Relaxed crystal structures

AuRhF6 (R-3), relaxed in r2SCAN:
{"group": "R-3", "cell": {"a": 5.016, "c": 14.335}, "sites": [["Au", "3a", 0, 0, 0], ["Rh", "3b", 0, 0, 0.5], ["F", "18f", 0.0124, 0.3223, 0.4212]]}

RhF3 (R-3c), relaxed in r2SCAN:
{"group": "R-3c", "cell": {"a": 4.885, "c": 13.604}, "sites": [["Rh", "6b", 0, 0, 0], ["F", "18e", 0.6655, 0, 0.25]]}

KAuF4 (I4/mcm), relaxed in r2SCAN:
{"group": "I4/mcm", "cell": {"a": 5.99, "c": 11.397}, "sites": [["K", "4a", 0, 0, 0.25], ["Au", "4d", 0, 0.5, 0], ["F", "16l", 0.1628, 0.6628, 0.1188]]}

LiRhF4 (P21/c), relaxed in r2SCAN:
{"group": "P2_1/c", "cell": {"a": 5.642, "b": 4.571, "c": 5.553, "beta": 113.64}, "sites": [["Rh", "2a", 0, 0, 0], ["Li", "2d", 0.5, 0, 0.5], ["F", "4e", 0.8378, 0.2701, 0.1692], ["F", "4e", 0.3292, 0.2146, 0.1568]]}

RhF2 (P21/c), relaxed in r2SCAN:
{"group": "P2_1/c", "cell": {"a": 3.59, "b": 4.657, "c": 5.525, "beta": 121.43}, "sites": [["Rh", "2a", 0, 0, 0], ["F", "4e", 0.2619, 0.3304, 0.2782]]}

CaRhF5 (C2/c), relaxed in r2SCAN:
{"group": "C2/c", "cell": {"a": 9.101, "b": 6.588, "c": 7.591, "beta": 114.65}, "sites": [["Rh", "4a", 0, 0, 0], ["Ca", "4e", 0, 0.541, 0.25], ["F", "4e", 0, 0.9076, 0.25], ["F", "8f", -0.0124, 0.2981, 0.0287], ["F", "8f", 0.2356, 1.0254, 0.1227]]}

AgRhF4 (P21/c), relaxed in r2SCAN:
{"group": "P2_1/c", "cell": {"a": 6.444, "b": 4.867, "c": 5.337, "beta": 104.76}, "sites": [["Rh", "2a", 0, 0, 0], ["Ag", "2d", 0.5, 0, 0.5], ["F", "4e", 0.9039, 0.339, 0.1465], ["F", "4e", 0.3034, 0.1116, 0.0636]]}

PtRhF5 (P2/c), relaxed in r2SCAN:
{"group": "P2/c", "cell": {"a": 5.321, "b": 4.843, "c": 7.239, "beta": 96.3}, "sites": [["Rh", "2a", 0, 0, 0], ["Pt", "2b", 0.5, 0.5, 0], ["F", "2e", 0, 0.1698, 0.25], ["F", "4g", 0.1666, 0.3369, 0.914], ["F", "4g", 0.6637, 0.1615, 0.9153]]}

PtRhF5 (C2/c), relaxed in r2SCAN:
{"group": "C2/c", "cell": {"a": 7.37, "b": 7.111, "c": 7.433, "beta": 104.15}, "sites": [["Rh", "4a", 0, 0, 0], ["Pt", "4b", 0, 0.5, 0], ["F", "4e", 0, 0.1003, 0.25], ["F", "8f", 0.267, 0.0762, 0.0679], ["F", "8f", 0.9042, 0.2508, 0.901]]}

PtRhF5 (Imma), relaxed in r2SCAN:
{"group": "Imma", "cell": {"a": 10.926, "b": 7.282, "c": 5.435}, "sites": [["Rh", "4a", 0, 0, 0], ["Pt", "4c", 0.25, 0.25, 0.25], ["F", "4e", 0, 0.25, 0.855], ["F", "16j", 0.1252, 0.054, 0.2559]]}

PtRhF5 (C2/c), relaxed in r2SCAN:
{"group": "C2/c", "cell": {"a": 12.653, "b": 5.23, "c": 7.21, "beta": 121.78}, "sites": [["Pt", "4c", 0.25, 0.25, 0], ["Rh", "4a", 0, 0, 0], ["F", "4e", 0, 0.1609, 0.25], ["F", "8f", 0.0932, 0.3022, 0.9934], ["F", "8f", 0.1592, 0.1898, 0.6812]]}

MgRhF5 (C2/c), relaxed in r2SCAN:
{"group": "C2/c", "cell": {"a": 7.3, "b": 7.492, "c": 7.113, "beta": 118.82}, "sites": [["Rh", "4a", 0, 0, 0], ["Mg", "4b", 0, 0.5, 0], ["F", "4e", 0, 0.1059, 0.25], ["F", "8f", 0.3093, -0.0285, 0.1589], ["F", "8f", 1.0232, 0.2542, 0.9479]]}

Rh(HF2)F2 (P21/c), relaxed in r2SCAN:
{"group": "P2_1/c", "cell": {"a": 5.395, "b": 4.903, "c": 5.275, "beta": 109.09}, "sites": [["Rh", "2a", 0, 0, 0], ["H", "2b", 0.5, 0, 0], ["F", "4e", 0.882, 0.3351, 0.1372], ["F", "4e", 0.3623, 0.1352, 0.069]]}

LiRhF4 (P21/c), relaxed in HSE06:
{"group": "P2_1/c", "cell": {"a": 5.695, "b": 4.631, "c": 5.549, "beta": 113.58}, "sites": [["Rh", "2a", 0, 0, 0], ["Li", "2d", 0.5, 0, 0.5], ["F", "4e", 0.8479, 0.2779, 0.1675], ["F", "4e", 0.3292, 0.2004, 0.151]]}
